Relaxed crystal structures

Zr6As2O (C2/m), relaxed in PBEsol:
{"group": "C2/m", "cell": {"a": 10.683, "b": 3.569, "c": 8.493, "beta": 92.15}, "sites": [["Zr", "4i", 0.0563, 0, 0.7471], ["Zr", "4i", 0.3626, 0, 0.5544], ["Zr", "4i", 0.3663, 0, 0.9565], ["As", "4i", 0.2438, 0, 0.2506], ["O", "2a", 0, 0, 0]]}
